Relaxed surfaces of SrCa5O6 (P-3m1)

Miller indices refer to the conventional cell with roughly a = 3.4 Å, c = 16.9 Å. A slab's termination, or an adsorbate's site, needn't be the most stable one. Unless it was free, the lattice is the bulk crystal's, which may come from another functional.

A (10-14) slab (25 Ca, 30 O and 5 Sr atoms), relaxed in r2SCAN:
60
Lattice="3.432 0 0 0 20.6176 0 0 0 25.2823" pbc="T T F"
Sr 0 13.822 7.588
O 1.716 11.931 7.684
O 1.716 8.504 7.848
Ca 0 10.203 7.768
O 1.716 15.645 7.795
Ca 0 0.068 7.898
O 1.716 1.754 7.927
Ca 0 3.436 7.911
O 1.716 5.124 7.92
Ca 0 6.807 7.875
Ca 0 17.32 7.856
O 1.716 19.003 7.899
O 0 10.207 10.118
Sr 1.716 12.071 10.132
O 0 13.898 10.141
O 0 0.046 10.245
O 0 6.817 10.231
Ca 1.716 8.515 10.192
Ca 1.716 15.565 10.175
O 0 17.271 10.202
Ca 1.716 18.966 10.238
Ca 1.716 1.742 10.268
O 0 3.436 10.262
Ca 1.716 5.127 10.264
Ca 0 0.026 12.641
O 1.716 8.488 12.612
Sr 0 10.335 12.641
Ca 0 13.861 12.631
O 1.716 15.549 12.605
Ca 0 17.242 12.608
O 1.716 18.944 12.626
O 1.716 1.725 12.657
Ca 0 3.427 12.674
O 1.716 5.12 12.677
Ca 0 6.808 12.652
O 1.716 12.181 12.67
O 0 0.006 15.038
Ca 1.716 1.703 15.044
Ca 1.716 15.542 15.019
O 0 17.234 15.02
Ca 1.716 18.928 15.014
O 0 3.398 15.08
Ca 1.716 5.105 15.108
O 0 6.771 15.141
Ca 1.716 12.154 15.09
O 0 13.852 15.052
Sr 1.716 8.598 15.15
O 0 10.462 15.164
O 1.716 1.666 17.383
Ca 0 3.349 17.426
O 1.716 12.165 17.434
Ca 0 13.862 17.408
O 1.716 15.546 17.362
Ca 0 17.233 17.372
O 1.716 18.915 17.355
Ca 0 20.601 17.384
O 1.716 5.025 17.488
Ca 0 10.466 17.514
O 1.716 8.738 17.599
Sr 0 6.848 17.695

A (10-13) slab (40 Ca, 48 O and 8 Sr atoms), relaxed in r2SCAN:
96
Lattice="6.8639 0 0 1.716 19.0591 0 0 0 25.9074" pbc="T T F"
Sr 1.716 18.479 7.273
O 3.293 16.925 7.806
O 7.003 16.925 7.806
Ca 5.148 15.511 8.081
Ca 1.716 15.303 8.189
O 3.447 13.719 8.474
O 6.849 13.719 8.474
Ca 1.716 12.093 8.7
Ca 5.148 12.138 8.687
O 3.429 10.444 8.948
O 6.866 10.444 8.948
Ca 1.716 8.804 9.132
Ca 5.148 8.815 9.13
O 3.431 7.141 9.352
O 6.865 7.141 9.353
O 6.864 0.48 9.529
Ca 1.714 5.488 9.532
Ca 5.15 5.491 9.532
O 3.432 3.82 9.73
O 6.863 3.825 9.745
Ca 1.733 2.164 9.91
Ca 5.131 2.164 9.91
Sr 3.47 17.731 10.114
Sr 6.826 17.731 10.113
O 3.432 0.563 10.168
O 5.148 15.852 10.431
O 1.716 15.815 10.506
Ca 3.438 14.171 10.758
Ca 6.858 14.171 10.758
O 1.716 12.456 11.02
O 5.148 12.465 11.043
Ca 3.429 10.796 11.255
Ca 6.867 10.796 11.255
O 1.715 9.114 11.469
O 5.149 9.11 11.458
Ca 3.433 7.441 11.673
Ca 6.863 7.441 11.673
O 1.721 5.757 11.856
O 5.143 5.757 11.857
Ca 3.432 4.08 12.07
Ca 6.864 4.082 12.071
O 1.688 2.389 12.243
O 5.176 2.389 12.243
Ca 3.432 0.705 12.49
Ca 6.864 0.707 12.571
O 3.402 18.129 12.704
O 6.893 18.129 12.704
Sr 1.716 16.27 12.951
Sr 5.148 16.286 12.956
O 3.461 14.427 13.203
O 6.834 14.427 13.203
Ca 5.148 12.79 13.336
Ca 1.716 12.793 13.418
O 3.46 11.108 13.664
O 6.836 11.108 13.665
Ca 1.716 9.417 13.838
Ca 5.148 9.415 13.836
O 3.427 7.741 14.052
O 6.869 7.74 14.05
Ca 1.715 6.056 14.235
Ca 5.149 6.056 14.235
O 3.433 4.383 14.439
O 6.863 4.388 14.449
Ca 1.718 2.701 14.652
Ca 5.145 2.701 14.652
O 3.432 1.041 14.887
O 6.864 1.033 14.864
Ca 3.426 18.385 15.149
Ca 6.869 18.385 15.149
O 5.148 16.741 15.401
O 1.716 16.704 15.476
O 1.716 12.934 15.74
Sr 3.394 14.825 15.794
Sr 6.901 14.825 15.794
Ca 3.415 11.333 15.997
Ca 6.881 11.333 15.998
O 1.716 9.677 16.177
O 5.148 9.672 16.163
Ca 3.434 8.009 16.375
Ca 6.862 8.006 16.375
O 5.148 13.017 16.378
O 1.717 6.356 16.555
O 5.147 6.357 16.555
Ca 3.432 4.693 16.776
Ca 6.864 4.682 16.778
O 1.719 3.053 16.959
O 5.145 3.053 16.959
Ca 3.432 1.404 17.207
Ca 6.864 1.359 17.221
O 3.417 18.838 17.434
O 6.879 18.837 17.434
Ca 5.148 17.253 17.718
Ca 1.716 17.046 17.826
O 3.571 15.632 18.101
O 6.725 15.631 18.101
Sr 5.148 14.078 18.635
